Relaxed structures from a DFT study of the L12 Al3Sc(111) / 2 atomic planes of rock-salt TiN(001) / L12 Al3Sc(111) junction

They can include metastable forms and reference structures, such as a clean host or a free molecule. Learned potentials proposed many of the starting structures, and made any amorphous part.

The stack (Al90N20Sc30Ti20), relaxed in r2SCAN under constraints:
160
Lattice="5.848 0 0 -2.924 14.9978 0 0 0 40" pbc="T T F"
Al 1.462 0.836 6.5
Al 4.386 0.836 6.5
Sc 0 3.336 6.5
Al 2.924 3.336 6.5
Al 1.462 5.836 6.5
Al 4.386 5.836 6.5
Al 0 8.335 6.5
Sc 2.924 8.335 6.5
Al -1.462 10.835 6.5
Al 1.462 10.835 6.5
Sc 0 13.334 6.5
Al 2.924 13.334 6.5
Al 0 1.669 8.855
Sc 2.924 1.669 8.855
Al 1.462 4.169 8.855
Al 4.386 4.169 8.855
Sc 0 6.668 8.855
Al 2.924 6.668 8.855
Al -1.462 9.168 8.855
Al 1.462 9.168 8.855
Al 0 11.667 8.855
Sc 2.924 11.667 8.855
Al -1.462 14.167 8.855
Al 1.462 14.167 8.855
Sc 0.001 0 11.213
Al 2.925 0.003 11.193
Al 1.468 2.51 11.189
Al 4.383 2.51 11.19
Al 0.002 5.04 11.228
Al -1.465 12.479 11.196
Al 1.469 12.478 11.197
Sc 2.926 5.01 11.259
Al -1.461 7.508 11.256
Al 1.465 7.508 11.257
Sc 0.002 9.985 11.276
Al 2.926 9.994 11.268
Al 1.461 0.852 13.535
Al 4.387 0.854 13.532
Sc 0.004 3.359 13.493
Sc 0.001 13.286 13.503
Al 2.925 13.268 13.51
Al 2.925 3.318 13.607
Al 1.473 5.841 13.668
Al 4.386 5.843 13.66
Al 0.006 8.339 13.723
Sc 2.929 8.323 13.68
Al -1.459 10.815 13.654
Al 1.462 10.812 13.656
Al -1.553 14.204 15.663
Al 1.554 14.197 15.652
Al 0 1.651 15.942
Al 1.478 4.07 15.87
Al 4.375 4.073 15.857
Sc 2.927 1.493 16.002
Al -1.409 9.288 16.049
Al 1.427 9.272 16.072
Sc 2.929 11.831 16.107
Sc 0.002 6.62 16.158
Al 0.007 11.919 16.396
Al 2.918 6.56 16.459
N 2.936 0.518 18.426
Ti -1.461 13.948 18.427
Ti 1.481 13.956 18.421
N 0.007 6.454 18.532
N 0.006 12.39 18.47
N 2.935 12.351 18.461
N 0.004 0.45 18.578
Ti 1.439 1.983 18.605
Ti 4.424 1.984 18.609
N 2.939 3.444 18.645
Ti 1.467 4.926 18.587
Ti 4.393 4.915 18.573
N 2.929 6.448 18.575
N 0.002 3.443 18.651
Ti -1.449 7.965 18.677
Ti 1.462 7.957 18.724
Ti -1.454 10.844 18.702
Ti 1.47 10.843 18.705
N 0.013 9.422 18.815
N 2.928 9.398 18.793
Ti 2.938 0.403 20.541
N 1.463 13.937 20.45
N -1.452 13.96 20.472
Ti 0.001 0.396 20.589
N 1.461 4.917 20.623
N 4.398 4.918 20.616
Ti 0.006 12.515 20.56
Ti 2.93 12.514 20.564
N 1.471 1.913 20.692
N 4.393 1.906 20.735
Ti 0.007 3.446 20.694
Ti 2.933 3.435 20.68
Ti -0.024 6.377 20.658
Ti 2.961 6.378 20.662
N -1.452 7.911 20.689
N 1.464 7.843 20.84
Ti -0.005 9.403 20.845
Ti 2.937 9.411 20.838
N -1.459 11.008 20.805
N 1.47 10.968 20.796
Al 1.482 1.799 22.808
Al 1.469 11.438 22.869
Sc 4.398 1.739 23.109
Sc -1.453 11.526 23.159
Al 0.049 14.085 23.194
Al 2.885 14.069 23.218
Al 4.4 6.707 23.326
Sc 1.473 6.865 23.266
Al 0.025 4.284 23.411
Al 2.922 4.287 23.399
Al -0.078 9.16 23.614
Al 3.029 9.152 23.603
Al 4.393 0.019 25.543
Sc 1.471 0.036 25.587
Al 0.014 2.516 25.608
Al 2.927 2.518 25.6
Al 0.014 12.545 25.61
Al 2.935 12.542 25.613
Al 1.475 5.041 25.661
Al 0.013 7.505 25.735
Al 2.939 7.507 25.732
Sc 4.396 5 25.774
Al -1.449 10.088 25.756
Sc 1.475 10.072 25.763
Al 0.013 0.85 28.011
Al 2.935 0.851 28.01
Sc 1.474 3.349 28.009
Al 4.398 3.319 28.039
Al -1.45 13.362 27.999
Sc 1.474 13.371 27.991
Al 0.017 5.849 28.078
Al 2.932 5.849 28.078
Sc -1.449 8.359 28.054
Al 1.475 8.356 28.073
Al 0.007 10.879 28.069
Al 2.941 10.877 28.07
Al 1.476 1.69 30.412
Sc 4.4 1.69 30.412
Al 0.014 4.19 30.412
Al 2.938 4.19 30.412
Sc 1.476 6.69 30.412
Al 4.4 6.69 30.412
Al 0.014 9.189 30.412
Al 2.938 9.189 30.412
Sc -1.448 11.689 30.412
Al 1.476 11.689 30.412
Al 0.014 14.189 30.412
Al 2.938 14.189 30.412
Sc 1.476 0.023 32.767
Al 4.4 0.023 32.767
Al 0.014 2.523 32.767
Al 2.938 2.523 32.767
Al 1.476 5.023 32.767
Sc 4.4 5.023 32.767
Al 0.014 7.522 32.767
Al 2.938 7.522 32.767
Al -1.448 10.022 32.767
Sc 1.476 10.022 32.767
Al 0.014 12.522 32.767
Al 2.938 12.522 32.767

The stack (Al90N20Sc30Ti20), relaxed in r2SCAN under constraints:
160
Lattice="5.848 0 0 -2.924 14.9978 0 0 0 40" pbc="T T F"
Al 1.462 0.836 6.5
Al 4.386 0.836 6.5
Sc 0 3.336 6.5
Al 2.924 3.336 6.5
Al 1.462 5.836 6.5
Al 4.386 5.836 6.5
Al 0 8.335 6.5
Sc 2.924 8.335 6.5
Al -1.462 10.835 6.5
Al 1.462 10.835 6.5
Sc 0 13.334 6.5
Al 2.924 13.334 6.5
Al 0 1.669 8.855
Sc 2.924 1.669 8.855
Al 1.462 4.169 8.855
Al 4.386 4.169 8.855
Sc 0 6.668 8.855
Al 2.924 6.668 8.855
Al -1.462 9.168 8.855
Al 1.462 9.168 8.855
Al 0 11.667 8.855
Sc 2.924 11.667 8.855
Al -1.462 14.167 8.855
Al 1.462 14.167 8.855
Al 1.467 2.48 11.196
Al 4.382 2.48 11.195
Al 0.001 5.002 11.194
Sc 2.925 5 11.212
Al -1.456 7.509 11.189
Al 1.459 7.509 11.191
Al 2.926 10.037 11.228
Sc 0.003 10.007 11.259
Al -1.46 12.505 11.256
Al 1.463 12.506 11.254
Al 0.002 14.993 11.265
Sc 2.926 14.984 11.272
Sc 0 3.286 13.504
Al 2.924 3.275 13.506
Al 1.464 5.854 13.533
Al 4.387 5.853 13.533
Sc 2.929 8.36 13.496
Al 1.463 0.812 13.646
Al 4.39 0.813 13.648
Al 0.002 8.32 13.612
Al -1.452 10.839 13.665
Al 1.465 10.842 13.659
Sc 0.007 13.32 13.672
Al 2.932 13.336 13.718
Al 1.55 4.201 15.656
Al 4.295 4.208 15.662
Al 2.923 6.653 15.943
Al -1.446 9.071 15.88
Al 1.451 9.072 15.864
Sc 0.002 6.492 16.006
Sc 2.927 1.833 16.084
Al -1.496 14.263 16.05
Al 1.512 14.282 16.051
Sc 2.924 11.627 16.159
Al -0.005 1.925 16.373
Al -0.003 11.583 16.459
Ti 1.479 3.979 18.43
Ti 4.385 3.971 18.438
N 0.011 5.533 18.438
N 0.006 2.416 18.474
N 2.932 2.369 18.461
N 2.931 11.474 18.54
Ti 1.469 0.857 18.647
N 2.925 5.465 18.591
Ti 1.498 7 18.605
Ti 4.363 6.998 18.604
N 0.012 8.463 18.635
N 2.925 8.461 18.641
Ti -1.46 9.946 18.588
Ti 1.468 9.944 18.575
N 0.002 11.468 18.582
Ti 4.393 0.862 18.684
Ti -1.463 12.966 18.735
Ti 1.475 12.974 18.712
N 0.01 14.406 18.792
N 2.928 14.43 18.81
N 1.462 3.958 20.48
N 4.395 3.967 20.47
Ti 0.026 2.513 20.555
Ti 2.908 2.508 20.559
Ti 0.008 5.433 20.564
Ti 2.926 5.422 20.611
N -1.463 9.921 20.622
N 1.474 9.942 20.6
N 1.47 0.972 20.659
N 1.467 6.941 20.734
N 4.393 6.942 20.693
Ti 0.013 8.461 20.662
Ti 2.924 8.469 20.674
Ti 0.023 11.387 20.684
Ti 2.911 11.385 20.682
N 4.388 1.046 20.801
N -1.461 12.874 20.844
N 1.471 12.933 20.75
Ti -0.001 14.457 20.834
Ti 2.932 14.452 20.841
Al 4.401 6.922 22.814
Sc 1.473 6.982 23.121
Sc 4.396 1.807 23.169
Al 1.475 1.96 23.219
Al 1.473 12.097 23.228
Al 0.001 4.396 23.285
Al 2.944 4.392 23.314
Al 0.053 9.613 23.306
Al 2.883 9.62 23.317
Sc -1.453 12.175 23.265
Al -0.045 14.526 23.616
Al 2.997 14.533 23.619
Al 4.394 3.662 25.598
Al -0.001 6.167 25.583
Al 2.937 6.169 25.59
Sc -1.453 8.654 25.631
Al 1.469 8.664 25.597
Al 0.007 1.21 25.713
Al 2.932 1.208 25.712
Sc 1.469 3.704 25.735
Al 0.016 11.156 25.672
Al 2.928 11.158 25.673
Al -1.45 13.646 25.782
Sc 1.474 13.641 25.798
Sc 4.394 5.343 27.994
Al 1.47 5.37 28.032
Al 0.011 7.837 28.023
Al 2.931 7.837 28.025
Al -1.454 10.33 28.033
Sc 1.471 10.324 28.025
Sc 1.469 0.356 28.06
Al 4.394 0.363 28.078
Al 0.005 2.858 28.067
Al 2.936 2.857 28.065
Al 0.003 12.829 28.091
Al 2.938 12.829 28.091
Al 1.468 2.011 30.419
Sc 4.392 2.011 30.419
Al 0.006 4.511 30.419
Al 2.93 4.511 30.419
Sc 1.468 7.011 30.419
Al 4.392 7.011 30.419
Al 0.006 9.51 30.419
Al 2.93 9.51 30.419
Sc -1.456 12.01 30.419
Al 1.468 12.01 30.419
Al 0.006 14.51 30.419
Al 2.93 14.51 30.419
Al 0.006 1.179 32.774
Al 2.93 1.179 32.774
Sc 1.468 3.678 32.774
Al 4.392 3.678 32.774
Al 0.006 6.178 32.774
Al 2.93 6.178 32.774
Sc -1.456 8.678 32.774
Al 1.468 8.678 32.774
Al 0.006 11.177 32.774
Al 2.93 11.177 32.774
Al -1.456 13.677 32.774
Sc 1.468 13.677 32.774

The stack (Al90N20Sc30Ti20), relaxed in r2SCAN under constraints:
160
Lattice="5.848 0 0 -2.924 14.9978 0 0 0 40" pbc="T T F"
Al 1.462 0.836 6.5
Al 4.386 0.836 6.5
Sc 0 3.336 6.5
Al 2.924 3.336 6.5
Al 1.462 5.836 6.5
Al 4.386 5.836 6.5
Al 0 8.335 6.5
Sc 2.924 8.335 6.5
Al -1.462 10.835 6.5
Al 1.462 10.835 6.5
Sc 0 13.334 6.5
Al 2.924 13.334 6.5
Al 0 1.669 8.855
Sc 2.924 1.669 8.855
Al 1.462 4.169 8.855
Al 4.386 4.169 8.855
Sc 0 6.668 8.855
Al 2.924 6.668 8.855
Al -1.462 9.168 8.855
Al 1.462 9.168 8.855
Al 0 11.667 8.855
Sc 2.924 11.667 8.855
Al -1.462 14.167 8.855
Al 1.462 14.167 8.855
Al 1.469 2.471 11.195
Al 4.384 2.472 11.195
Al 0.003 5.002 11.187
Sc 2.927 5.004 11.198
Al -1.452 7.515 11.188
Al 1.46 7.516 11.188
Al 2.926 10.036 11.227
Sc 0.002 10.013 11.275
Al -1.468 12.501 11.254
Al 1.468 12.501 11.254
Al -0.001 14.996 11.272
Sc 2.924 14.978 11.286
Sc 0.007 3.282 13.502
Al 2.933 3.279 13.469
Al 1.458 5.876 13.504
Al 4.403 5.876 13.503
Sc 2.931 8.364 13.504
Al 0.009 8.319 13.627
Al 1.462 0.789 13.695
Al 4.385 0.782 13.701
Al -1.453 10.832 13.676
Al 1.455 10.833 13.684
Sc -0.009 13.296 13.661
Al 2.915 13.311 13.739
Al 1.593 4.28 15.609
Al 4.283 4.277 15.606
Al -1.438 9.005 15.913
Al 1.468 9.006 15.931
Sc 2.931 1.953 16.046
Sc 0.015 6.486 16.02
Al 2.948 6.653 15.969
Sc 2.938 11.521 16.13
Al 0.019 2.215 16.371
Al 0.02 11.364 16.408
Al -2.819 14.493 16.382
Al 0.129 14.19 16.475
N 2.949 2.421 18.374
N 0.032 2.469 18.41
Ti 1.499 4.014 18.378
Ti 4.401 4.02 18.388
N 0.023 5.58 18.425
Ti 1.494 0.914 18.51
Ti 4.419 0.914 18.508
N 2.951 11.425 18.503
Ti -1.44 12.913 18.518
Ti 1.516 12.916 18.542
N 0.034 14.396 18.494
N 2.966 14.449 18.505
N 2.951 5.501 18.578
Ti 1.51 7.032 18.635
N 0.036 11.418 18.572
Ti 4.389 7.026 18.673
Ti -1.438 9.93 18.66
Ti 1.494 9.943 18.688
N 0.023 8.485 18.769
N 2.954 8.477 18.763
N 1.489 3.944 20.436
N 4.42 3.934 20.422
Ti 0.035 2.487 20.48
Ti 2.951 2.478 20.47
Ti 0.048 5.394 20.548
N -1.435 12.971 20.536
Ti 0.025 14.445 20.544
N 4.414 0.976 20.609
Ti 2.932 5.39 20.592
N 1.491 6.943 20.642
Ti 0.013 11.515 20.65
Ti 2.977 11.524 20.642
N 1.503 12.992 20.563
Ti 2.967 14.452 20.557
N 1.498 0.973 20.65
N -1.437 9.973 20.715
N 4.417 6.866 20.784
Ti 0.034 8.453 20.805
Ti 2.952 8.467 20.816
N 1.497 10.034 20.809
Al 4.416 0.986 22.723
Sc 1.49 0.929 23.034
Sc 4.413 6.114 23.148
Al 0.015 3.519 23.224
Al 2.964 3.514 23.224
Al 1.479 5.957 23.186
Sc 1.49 10.736 23.21
Al -1.437 10.811 23.171
Al -0.01 13.308 23.224
Al 2.996 13.301 23.239
Al 0.084 8.388 23.58
Al 2.883 8.381 23.581
Al 0.024 1.739 25.522
Al 2.957 1.741 25.519
Al 4.413 4.242 25.539
Al -1.433 14.246 25.524
Al 0.019 11.76 25.611
Al 2.957 11.759 25.612
Sc 1.49 14.255 25.568
Sc 1.489 4.205 25.673
Al 0.027 6.705 25.669
Al 2.953 6.703 25.671
Al 1.485 9.273 25.736
Sc -1.439 9.273 25.75
Sc 4.415 2.569 27.934
Al 0.032 0.079 27.962
Al 2.95 0.078 27.962
Al 1.491 2.542 27.972
Al 0.025 5.054 28.01
Al 2.955 5.054 28.01
Al -1.434 7.552 28.026
Sc 1.49 7.559 28.009
Al 0.033 10.086 28.037
Al 2.946 10.086 28.038
Sc -1.434 12.59 27.965
Al 1.491 12.586 27.975
Sc 1.493 0.904 30.363
Al 4.417 0.904 30.363
Al 0.031 3.404 30.363
Al 2.955 3.404 30.363
Al 1.493 5.904 30.363
Sc 4.417 5.904 30.363
Al 0.031 8.403 30.363
Al 2.955 8.403 30.363
Al -1.431 10.903 30.363
Sc 1.493 10.903 30.363
Al 0.031 13.402 30.363
Al 2.955 13.402 30.363
Al 0.031 1.737 32.718
Al 2.955 1.737 32.718
Sc 1.493 4.237 32.718
Al 4.417 4.237 32.718
Al 0.031 6.736 32.718
Al 2.955 6.736 32.718
Sc -1.431 9.236 32.718
Al 1.493 9.236 32.718
Al 0.031 11.735 32.718
Al 2.955 11.735 32.718
Al -1.431 14.235 32.718
Sc 1.493 14.235 32.718

The stack (Al90N20Sc30Ti20), relaxed in r2SCAN under constraints:
160
Lattice="5.848 0 0 -2.924 14.9978 0 0 0 40" pbc="T T F"
Al 1.462 0.836 6.5
Al 4.386 0.836 6.5
Sc 0 3.336 6.5
Al 2.924 3.336 6.5
Al 1.462 5.836 6.5
Al 4.386 5.836 6.5
Al 0 8.335 6.5
Sc 2.924 8.335 6.5
Al -1.462 10.835 6.5
Al 1.462 10.835 6.5
Sc 0 13.334 6.5
Al 2.924 13.334 6.5
Al 0 1.669 8.855
Sc 2.924 1.669 8.855
Al 1.462 4.169 8.855
Al 4.386 4.169 8.855
Sc 0 6.668 8.855
Al 2.924 6.668 8.855
Al -1.462 9.168 8.855
Al 1.462 9.168 8.855
Al 0 11.667 8.855
Sc 2.924 11.667 8.855
Al -1.462 14.167 8.855
Al 1.462 14.167 8.855
Al 1.467 2.485 11.185
Al 4.384 2.486 11.185
Al 0.001 5.013 11.193
Sc 2.925 5.009 11.21
Al -1.457 7.515 11.202
Al 1.459 7.514 11.203
Al 2.925 10.031 11.24
Sc 0.001 10.004 11.279
Al -1.46 12.497 11.254
Al 1.465 12.497 11.254
Al 0.002 14.991 11.253
Sc 2.926 14.98 11.256
Sc 0 3.295 13.488
Al 2.924 3.288 13.485
Al 1.462 5.863 13.542
Al 4.391 5.864 13.541
Sc 2.926 8.361 13.53
Al 1.455 0.816 13.617
Al 4.394 0.818 13.613
Al 0.002 8.319 13.663
Al -1.45 10.826 13.692
Al 1.457 10.827 13.688
Sc 0.004 13.318 13.656
Al 2.929 13.325 13.694
Al 1.547 4.196 15.638
Al 4.299 4.205 15.642
Sc 2.928 1.841 16.026
Al 2.919 6.622 16.007
Al -1.447 9.032 15.97
Al 1.452 9.033 15.965
Al -1.506 14.285 15.991
Al 1.522 14.296 15.978
Sc 0.005 6.453 16.062
Sc 2.928 11.606 16.151
Al 0.005 1.898 16.253
Al 0.005 11.516 16.456
N 2.936 2.438 18.413
N 0.004 2.486 18.439
Ti 1.479 4.033 18.414
Ti 4.39 4.022 18.404
N 0.01 5.619 18.445
N 2.934 11.507 18.537
Ti 1.464 0.934 18.575
Ti 4.4 0.931 18.577
N 2.932 5.536 18.596
N 0.003 11.5 18.578
Ti -1.462 13.022 18.599
Ti 1.474 13.02 18.587
N 0.012 14.477 18.626
Ti 1.491 7.083 18.691
Ti 4.372 7.087 18.65
Ti -1.457 10.008 18.725
Ti 1.474 10.002 18.717
N 2.926 14.499 18.65
N 0.015 8.548 18.803
N 2.927 8.54 18.79
N 1.462 3.977 20.445
Ti 0.003 2.524 20.53
Ti 2.934 2.519 20.524
N 4.398 3.985 20.459
Ti -0.014 5.442 20.559
Ti 2.953 5.438 20.6
N -1.459 13.046 20.626
N 1.475 13.024 20.602
N 1.473 1.026 20.674
N 4.391 1.019 20.715
N 4.393 6.99 20.654
Ti 0.015 11.589 20.678
Ti 2.923 11.592 20.676
Ti 0.015 14.501 20.654
Ti 2.927 14.503 20.665
N 1.467 6.907 20.804
Ti -0.002 8.494 20.835
Ti 2.935 8.505 20.845
N 1.474 10.038 20.804
N -1.459 10.087 20.837
Al 1.472 1.015 22.794
Al 1.472 10.65 23.021
Sc 4.397 0.926 23.099
Al 4.405 5.913 23.239
Sc 1.472 6.081 23.186
Sc -1.452 10.693 23.228
Al 0.024 3.501 23.281
Al 2.924 3.501 23.278
Al 0.058 13.247 23.262
Al 2.879 13.237 23.275
Al -0.068 8.339 23.611
Al 3.024 8.33 23.608
Al 0.02 1.707 25.562
Al 2.927 1.708 25.558
Al 1.475 4.214 25.585
Al 0.022 11.718 25.634
Al 2.93 11.716 25.638
Sc -1.451 14.214 25.595
Al 1.473 14.207 25.557
Sc 4.399 4.173 25.718
Al 0.015 6.671 25.706
Al 2.934 6.67 25.708
Al -1.447 9.245 25.765
Sc 1.477 9.239 25.764
Al 0.012 0.038 27.995
Al 2.938 0.037 27.996
Sc 1.476 2.531 27.97
Al 4.4 2.504 28.009
Al 0.018 5.02 28.046
Al 2.934 5.019 28.047
Sc -1.448 7.525 28.039
Al -1.449 12.541 27.998
Sc 1.475 12.551 27.994
Al 1.477 7.521 28.056
Al 0.01 10.048 28.065
Al 2.942 10.048 28.065
Al 1.477 0.867 30.394
Sc 4.401 0.867 30.394
Al 0.015 3.367 30.394
Al 2.939 3.367 30.394
Sc 1.477 5.866 30.394
Al 4.401 5.866 30.394
Al 0.015 8.366 30.394
Al 2.939 8.366 30.394
Sc -1.447 10.866 30.394
Al 1.477 10.866 30.394
Al 0.015 13.365 30.394
Al 2.939 13.365 30.394
Al 0.015 1.7 32.749
Al 2.939 1.7 32.749
Al 1.477 4.199 32.749
Sc 4.401 4.199 32.749
Al 0.015 6.699 32.749
Al 2.939 6.699 32.749
Al -1.447 9.199 32.749
Sc 1.477 9.199 32.749
Al 0.015 11.698 32.749
Al 2.939 11.698 32.749
Sc -1.447 14.198 32.749
Al 1.477 14.198 32.749

The stack (Al90N20Sc30Ti20), relaxed in r2SCAN under constraints:
160
Lattice="5.848 0 0 -2.924 14.9978 0 0 0 40" pbc="T T F"
Al 1.462 0.836 6.5
Al 4.386 0.836 6.5
Sc 0 3.336 6.5
Al 2.924 3.336 6.5
Al 1.462 5.836 6.5
Al 4.386 5.836 6.5
Al 0 8.335 6.5
Sc 2.924 8.335 6.5
Al -1.462 10.835 6.5
Al 1.462 10.835 6.5
Sc 0 13.334 6.5
Al 2.924 13.334 6.5
Al 0 1.669 8.855
Sc 2.924 1.669 8.855
Al 1.462 4.169 8.855
Al 4.386 4.169 8.855
Sc 0 6.668 8.855
Al 2.924 6.668 8.855
Al -1.462 9.168 8.855
Al 1.462 9.168 8.855
Al 0 11.667 8.855
Sc 2.924 11.667 8.855
Al -1.462 14.167 8.855
Al 1.462 14.167 8.855
Al 1.467 2.471 11.195
Al 4.383 2.472 11.195
Al 0.001 5.003 11.188
Sc 2.926 5.004 11.199
Al -1.456 7.516 11.187
Al 1.457 7.515 11.19
Al 2.925 10.036 11.228
Sc 0.001 10.012 11.276
Al -1.466 12.5 11.254
Al 1.469 12.501 11.254
Al 0.001 14.996 11.274
Sc 2.925 14.978 11.287
Sc 0.001 3.281 13.501
Al 2.925 3.281 13.466
Al 1.452 5.88 13.506
Al 4.402 5.88 13.506
Sc 2.929 8.362 13.504
Al 0.002 8.316 13.633
Al 1.462 0.781 13.704
Al 4.385 0.784 13.699
Al -1.448 10.828 13.684
Al 1.459 10.831 13.676
Sc 0.003 13.292 13.664
Al 2.927 13.308 13.735
Al 1.578 4.282 15.598
Al 4.271 4.286 15.6
Al -1.454 9.005 15.935
Al 1.457 9.005 15.906
Sc 2.927 1.962 16.043
Al 2.925 6.652 15.993
Sc 0.002 6.485 16.05
Sc 2.926 11.523 16.128
Al 0.002 2.217 16.362
Al 0 11.372 16.405
Al 2.926 14.493 16.378
Al -0.011 14.204 16.474
N 2.931 2.431 18.356
N 0.002 2.479 18.391
Ti 1.48 4.035 18.369
Ti 4.379 4.038 18.361
N 0.008 5.596 18.421
Ti 1.468 0.921 18.5
Ti 4.391 0.921 18.5
N 2.93 11.435 18.493
Ti -1.476 12.93 18.532
Ti 1.481 12.932 18.516
N 0.007 14.406 18.493
N 2.923 14.461 18.502
N 2.926 5.519 18.578
Ti 1.469 9.936 18.628
N 0 11.431 18.559
Ti 1.49 7.037 18.692
Ti 4.367 7.042 18.691
Ti -1.462 9.946 18.679
N 0 8.488 18.774
N 2.933 8.481 18.77
Ti -0.004 2.503 20.448
Ti 2.936 2.498 20.442
N 1.461 3.933 20.415
N 4.393 3.955 20.399
Ti 0.003 5.38 20.545
N 1.472 12.99 20.548
Ti 0.009 14.466 20.55
N 1.47 0.997 20.603
N 4.388 0.998 20.643
Ti 2.927 5.374 20.593
Ti 0.034 11.521 20.629
Ti 2.896 11.53 20.622
N -1.467 12.994 20.552
Ti 2.924 14.47 20.563
N 1.471 9.989 20.652
N 1.464 6.891 20.783
N 4.39 6.937 20.772
Ti 0.01 8.494 20.813
Ti 2.915 8.507 20.823
N -1.464 10.06 20.81
Al 1.471 1.09 22.713
Al 4.404 6.434 22.856
Sc 4.394 1.131 23.014
Al -0.038 3.783 23.139
Sc 1.468 6.339 23.133
Al 2.966 3.766 23.153
Sc -1.456 10.974 23.195
Al 1.473 11.156 23.264
Al -0.01 13.569 23.284
Al 2.943 13.567 23.297
Al 0.108 8.71 23.569
Al 2.838 8.705 23.578
Al 0.006 0.35 25.521
Al 2.92 0.347 25.518
Sc 1.463 2.827 25.525
Al 4.387 2.84 25.473
Al 0.001 5.314 25.555
Al 2.932 5.314 25.558
Al -1.457 12.831 25.572
Sc -1.452 7.79 25.711
Al 1.471 7.775 25.713
Al 0.005 10.364 25.677
Al 2.929 10.365 25.678
Sc 1.465 12.872 25.696
Al 0.004 2.011 27.944
Al 2.929 2.011 27.941
Al 1.466 4.497 27.938
Sc 4.391 4.489 27.93
Sc -1.46 14.514 27.933
Al 0.009 6.984 28.013
Al 2.925 6.985 28.012
Al -1.458 9.512 28.013
Sc 1.466 9.508 27.995
Al -0.001 12.019 28.01
Al 2.932 12.019 28.009
Al 1.465 14.544 27.968
Al 1.464 1.175 30.348
Sc 4.388 1.175 30.348
Al 0.002 3.675 30.348
Al 2.926 3.675 30.348
Sc 1.464 6.175 30.348
Al 4.388 6.175 30.348
Al 0.002 8.674 30.348
Al 2.926 8.674 30.348
Sc -1.46 11.174 30.348
Al 1.464 11.174 30.348
Al 0.002 13.674 30.348
Al 2.926 13.674 30.348
Al 0.002 0.343 32.702
Al 2.926 0.343 32.702
Sc 1.464 2.842 32.702
Al 4.388 2.842 32.702
Al 0.002 5.342 32.702
Al 2.926 5.342 32.702
Sc -1.46 7.842 32.702
Al 1.464 7.842 32.702
Al 0.002 10.341 32.702
Al 2.926 10.341 32.702
Al -1.46 12.841 32.702
Sc 1.464 12.841 32.702
